Relaxed structures: P4/mbm Mo3B2(100) on Fm-3m Cu(111)

5 cells of Mo3B2(100) on 17 of Cu(111), with [01-1] along [2-31]; the film is strained by +0.9% and −1.5% in the plane and +0.3% along its normal. The learned potential PET-MAD placed the film on the substrate, for up to three pairs of terminations. DFT then relaxed up to 6 Å on each side of the interface, with the rest of the substrate held and the rest of the film rigid, and the same atoms of each slab alone.

The strained slab of P4/mbm Mo3B2(100) alone (40 B and 60 Mo atoms), relaxed in r2SCAN+rVV10:
100
Lattice="-1.262 6.5574 0 -13.8817 -2.1858 0 0 0 25.6" pbc="T T F"
Mo -4.894 0.109 7.246
Mo -7.918 0.981 7.246
Mo -10.948 1.857 7.247
Mo -13.979 2.731 7.246
Mo -3.121 5.791 7.246
B -8.553 -1.079 7.966
B -11.582 -0.205 7.966
B -0.729 2.855 7.966
B -3.758 3.73 7.966
B -6.786 4.604 7.966
Mo -13.642 -1.468 8.29
Mo -2.789 1.591 8.29
Mo -5.817 2.466 8.29
Mo -8.847 3.34 8.29
Mo -11.876 4.214 8.29
Mo -6.68 -0.332 9.126
Mo -9.709 0.542 9.126
Mo -12.737 1.417 9.126
Mo -1.884 4.477 9.126
Mo -4.913 5.351 9.126
B -1.639 -0.018 9.486
B -4.668 0.856 9.486
B -7.697 1.731 9.486
B -10.726 2.605 9.486
B -13.755 3.479 9.486
Mo -11.808 -0.891 10.187
Mo -0.955 2.169 10.187
Mo -3.984 3.043 10.187
Mo -7.012 3.918 10.187
Mo -10.041 4.792 10.187
B -5.066 -0.447 10.881
B -8.095 0.427 10.881
B -11.123 1.302 10.881
B -14.152 2.176 10.881
B -3.299 5.236 10.881
Mo -3.061 0.728 11.226
Mo -6.09 1.602 11.227
Mo -9.119 2.477 11.226
Mo -12.148 3.351 11.227
Mo -1.295 6.411 11.227
Mo -10.002 -0.367 12.166
Mo -13.03 0.508 12.166
Mo -2.177 3.568 12.166
Mo -5.206 4.442 12.166
Mo -8.235 5.316 12.166
B -12.009 -1.55 12.526
B -1.156 1.511 12.526
B -4.185 2.385 12.526
B -7.214 3.259 12.526
B -10.242 4.134 12.526
Mo -4.875 0.187 13.202
Mo -7.903 1.061 13.202
Mo -10.932 1.935 13.202
Mo -13.961 2.81 13.202
Mo -3.108 5.87 13.202
B -8.585 -1.136 13.877
B -11.613 -0.262 13.877
B -0.76 2.799 13.877
B -3.789 3.673 13.877
B -6.818 4.547 13.877
Mo -13.634 -1.469 14.227
Mo -2.781 1.591 14.227
Mo -5.81 2.465 14.227
Mo -8.838 3.339 14.227
Mo -11.867 4.214 14.227
Mo -6.677 -0.327 15.137
Mo -9.706 0.547 15.137
Mo -12.735 1.422 15.137
Mo -1.882 4.482 15.137
Mo -4.911 5.356 15.137
B -1.638 -0.022 15.612
B -4.666 0.852 15.612
B -7.695 1.726 15.612
B -10.724 2.601 15.612
B -13.752 3.475 15.612
Mo -11.808 -0.882 16.177
Mo -0.955 2.178 16.177
Mo -3.984 3.052 16.177
Mo -7.012 3.926 16.177
Mo -10.041 4.801 16.177
B -5.068 -0.447 16.909
B -8.097 0.427 16.909
B -11.126 1.302 16.909
B -14.154 2.176 16.909
B -3.301 5.236 16.909
Mo -3.058 0.722 17.328
Mo -6.087 1.597 17.328
Mo -9.115 2.471 17.328
Mo -12.144 3.345 17.328
Mo -1.291 6.405 17.328
Mo -10.023 -0.416 18.029
Mo -13.052 0.458 18.029
Mo -2.199 3.518 18.029
Mo -5.228 4.393 18.029
Mo -8.257 5.267 18.029
B -11.986 -1.467 18.334
B -1.134 1.593 18.334
B -4.162 2.467 18.334
B -7.191 3.342 18.334
B -10.22 4.216 18.334
